Relaxed structures: C2/c LaNbO4(110) on R-3m MgCN2(01-12)

2 cells of LaNbO4(110) on 4 of MgCN2(01-12), with [001] along [01-1-1]; the film is strained by +2.4% and −3.0% in the plane and +0.5% along its normal. The learned potential PET-MAD placed the film on the substrate, for up to three pairs of terminations. DFT then relaxed up to 6 Å on each side of the interface, with the rest of the substrate held and the rest of the film rigid, and the same atoms of each slab alone.

The interface (28 C, 16 La, 28 Mg, 56 N, 16 Nb and 64 O atoms), relaxed in r2SCAN+rVV10:
208
Lattice="0 5.0642 0 -12.9714 0 0 0 0 51.2" pbc="T T F"
N -11.352 2.479 6.845
N -8.109 2.479 6.845
N -4.866 2.479 6.845
N -1.623 2.479 6.845
C -11.35 1.314 7.171
C -8.107 1.314 7.171
C -4.864 1.314 7.171
C -1.621 1.314 7.171
Mg -9.73 3.781 7.284
Mg -6.487 3.781 7.284
Mg -3.244 3.781 7.284
Mg -0.001 3.781 7.284
N -11.351 0.133 7.538
N -8.108 0.133 7.538
N -4.865 0.133 7.538
N -1.622 0.133 7.538
N -9.73 3.556 9.417
N -6.487 3.556 9.417
N -3.244 3.556 9.417
N -0.001 3.556 9.417
C -9.73 2.411 9.83
C -6.487 2.411 9.83
C -3.244 2.411 9.83
C -0.001 2.411 9.83
Mg -11.351 4.945 9.779
Mg -8.108 4.945 9.779
Mg -4.866 4.945 9.779
Mg -1.623 4.945 9.779
N -9.729 1.263 10.242
N -6.486 1.263 10.242
N -3.243 1.263 10.242
N -0.001 1.263 10.242
N -11.35 4.582 11.962
N -8.107 4.582 11.962
N -4.864 4.582 11.962
N -1.621 4.582 11.962
Mg -9.729 0.911 12.415
Mg -6.486 0.911 12.415
Mg -3.243 0.911 12.415
Mg 0 0.911 12.415
C -11.35 3.443 12.415
C -8.107 3.443 12.415
C -4.864 3.443 12.415
C -1.621 3.443 12.415
N -11.35 2.304 12.868
N -8.107 2.304 12.868
N -4.864 2.304 12.868
N -1.621 2.304 12.868
N -9.729 0.556 14.571
N -6.486 0.556 14.571
N -3.243 0.556 14.571
N 0 0.556 14.571
Mg -11.35 1.949 15.024
Mg -8.107 1.949 15.024
Mg -4.864 1.949 15.024
Mg -1.621 1.949 15.024
C -9.729 4.481 15.024
C -6.486 4.481 15.024
C -3.243 4.481 15.024
C 0 4.481 15.024
N -9.729 3.343 15.477
N -6.486 3.343 15.477
N -3.243 3.343 15.477
N 0 3.343 15.477
N -11.35 1.594 17.18
N -8.107 1.594 17.18
N -4.864 1.594 17.18
N -1.621 1.594 17.18
C -11.35 0.456 17.633
C -8.107 0.456 17.633
C -4.864 0.456 17.633
C -1.621 0.456 17.633
Mg -9.729 2.988 17.633
Mg -6.486 2.988 17.633
Mg -3.243 2.988 17.633
Mg 0 2.988 17.633
N -11.35 4.381 18.087
N -8.107 4.381 18.087
N -4.864 4.381 18.087
N -1.621 4.381 18.087
N -6.492 2.642 19.808
N -12.954 2.662 19.843
N -9.749 2.673 19.828
N -3.237 2.651 19.809
C -9.751 1.519 20.227
C -6.478 1.488 20.208
C -3.25 1.497 20.206
Mg -8.124 4.036 20.249
Mg -4.86 4.017 20.221
C -12.956 1.517 20.289
Mg -1.583 4.046 20.283
Mg -11.38 4.07 20.281
N -6.463 0.335 20.606
N -3.264 0.342 20.6
N -9.753 0.367 20.627
N -12.957 0.383 20.731
N -4.872 3.717 22.512
N -8.123 3.801 22.458
N -1.631 3.801 22.465
Mg -6.532 0.08 22.712
Mg -3.208 0.082 22.688
N -11.311 3.835 22.67
Mg -9.672 0.177 22.753
C -8.091 2.612 22.795
C -1.69 2.627 22.844
C -4.874 2.545 22.864
C -11.305 2.623 22.919
Mg -0.095 0.138 23.119
N -8.069 1.441 23.079
N -4.866 1.368 23.201
N -1.741 1.47 23.184
N -11.299 1.47 23.291
O -0.174 4.972 25.139
O -6.636 2.696 25.439
La -11.148 3.506 25.655
La -4.698 1.183 25.835
O -9.05 4.596 26.022
O -2.442 2.082 26.214
O -2.991 4.613 26.194
O -9.461 2.086 26.411
Nb -1.053 0.869 26.521
Nb -7.585 3.558 26.719
O -12.694 2.177 26.874
O -6.301 4.957 26.963
O -11.261 4.78 27.58
O -4.659 2.465 27.7
Nb -9.785 0.873 27.805
Nb -3.124 3.537 27.795
O -1.172 4.995 28.144
O -7.578 2.563 28.342
O -8.469 5.034 28.774
O -1.942 2.604 28.942
O -3.899 4.816 28.917
O -10.469 2.09 29.046
La -6.092 0.849 29.215
La -12.575 3.335 29.192
La -2.339 0.772 30.473
La -8.828 3.276 30.468
O -4.463 2.031 30.576
O -10.948 4.563 30.576
O -12.951 1.748 31.009
O -6.465 4.28 31.009
O -7.152 1.727 31.324
O -0.666 4.259 31.324
Nb -11.62 0.667 31.85
Nb -5.134 3.199 31.85
O -10.204 1.838 32.065
O -3.719 4.37 32.065
O -2.235 1.938 32.626
O -8.72 4.471 32.626
Nb -7.304 0.581 32.842
Nb -0.819 3.113 32.842
O -5.296 2.048 33.364
O -11.782 4.58 33.364
O -12.458 2.029 33.679
O -5.972 4.561 33.679
O -7.978 1.744 34.117
O -1.492 4.276 34.117
La -3.611 0.503 34.204
La -10.097 3.035 34.204
La -12.861 0.422 35.501
La -6.375 2.954 35.501
O -2.007 1.708 35.589
O -8.493 4.24 35.589
O -10.495 1.425 36.022
O -4.009 3.957 36.022
O -4.696 1.404 36.337
O -11.181 3.936 36.337
Nb -9.164 0.344 36.863
Nb -2.678 2.877 36.863
O -7.749 1.515 37.079
O -1.263 4.047 37.079
O -12.75 1.616 37.64
O -6.264 4.148 37.64
Nb -4.848 0.259 37.856
Nb -11.334 2.791 37.856
O -2.84 1.725 38.377
O -9.326 4.258 38.377
O -10.002 1.706 38.693
O -3.516 4.238 38.693
O -5.522 1.421 39.131
O -12.008 3.954 39.131
La -1.155 0.181 39.218
La -7.641 2.713 39.218
La -10.369 0.094 40.491
La -3.883 2.626 40.491
O -12.517 1.356 40.622
O -6.031 3.888 40.622
O -8.057 0.984 40.888
O -1.572 3.516 40.888
O -2.253 1.03 41.5
O -8.738 3.562 41.5
Nb -6.731 0.01 41.86
Nb -0.245 2.542 41.86
O -5.288 1.222 42.039
O -11.774 3.754 42.039
O -10.283 1.095 42.726
O -3.797 3.628 42.726
Nb -9.005 2.454 43.017
Nb -2.519 4.986 43.017
O -0.203 1.547 43.436
O -6.688 4.079 43.436
O -7.509 1.519 43.614
O -1.023 4.051 43.614
La -5.302 2.336 44.004
La -11.788 4.868 44.004
O -3.378 0.872 44.324
O -9.864 3.405 44.324

The strained slab of C2/c LaNbO4(110) alone (16 La, 16 Nb and 64 O atoms), relaxed in r2SCAN+rVV10:
96
Lattice="0 5.0642 0 -12.9714 0 0 0 0 32" pbc="T T F"
O -0.131 0.102 6.514
O -6.742 2.58 6.574
La -4.771 1.113 6.901
La -11.172 3.747 6.859
O -2.467 1.871 7.229
O -9.029 4.69 7.261
O -3.452 4.329 7.354
O -9.546 2.182 7.535
Nb -0.948 1.034 7.866
Nb -7.636 3.511 7.862
O -12.607 2.385 8.113
O -6.301 4.844 8.14
O -11.241 4.92 8.802
O -4.655 2.189 8.876
Nb -9.703 0.97 8.987
Nb -3.218 3.429 8.963
O -1.304 4.855 9.273
O -7.7 2.439 9.448
O -1.859 2.363 9.862
O -8.463 4.997 9.961
O -10.451 2.125 10.244
O -3.934 4.585 10.223
La -6.105 0.798 10.373
La -12.576 3.373 10.368
La -2.354 0.761 11.62
La -8.836 3.28 11.649
O -4.472 2.02 11.742
O -10.957 4.552 11.742
O -12.959 1.736 12.175
O -6.474 4.269 12.175
O -7.16 1.716 12.491
O -0.675 4.248 12.491
Nb -11.629 0.656 13.016
Nb -5.143 3.188 13.016
O -10.213 1.827 13.232
O -3.728 4.359 13.232
O -2.244 1.927 13.793
O -8.729 4.46 13.793
Nb -7.313 0.57 14.009
Nb -0.827 3.102 14.009
O -5.305 2.037 14.53
O -11.791 4.569 14.53
O -12.467 2.018 14.846
O -5.981 4.55 14.846
O -7.987 1.733 15.284
O -1.501 4.265 15.284
La -3.62 0.492 15.371
La -10.105 3.024 15.371
La -12.87 0.411 16.668
La -6.384 2.943 16.668
O -2.016 1.697 16.756
O -8.501 4.229 16.756
O -10.503 1.414 17.189
O -4.018 3.946 17.189
O -4.704 1.393 17.504
O -11.19 3.925 17.504
Nb -9.173 0.334 18.03
Nb -2.687 2.866 18.03
O -7.757 1.504 18.246
O -1.272 4.036 18.246
O -12.759 1.605 18.807
O -6.273 4.137 18.807
Nb -4.857 0.247 19.023
Nb -11.343 2.78 19.023
O -2.849 1.714 19.544
O -9.335 4.247 19.544
O -10.011 1.695 19.86
O -3.525 4.227 19.86
O -5.531 1.411 20.298
O -12.017 3.943 20.298
La -1.164 0.17 20.384
La -7.649 2.702 20.384
La -10.378 0.083 21.657
La -3.892 2.615 21.657
O -12.525 1.345 21.789
O -6.04 3.877 21.789
O -8.066 0.973 22.055
O -1.581 3.505 22.055
O -2.261 1.019 22.667
O -8.747 3.551 22.667
Nb -0.254 2.531 23.027
Nb -6.74 5.063 23.027
O -5.297 1.211 23.206
O -11.782 3.743 23.206
O -10.291 1.085 23.893
O -3.806 3.617 23.893
Nb -9.014 2.443 24.184
Nb -2.528 4.975 24.184
O -0.211 1.536 24.603
O -6.697 4.068 24.603
O -7.518 1.508 24.781
O -1.032 4.04 24.781
La -5.311 2.325 25.171
La -11.797 4.857 25.171
O -3.387 0.861 25.491
O -9.873 3.393 25.491
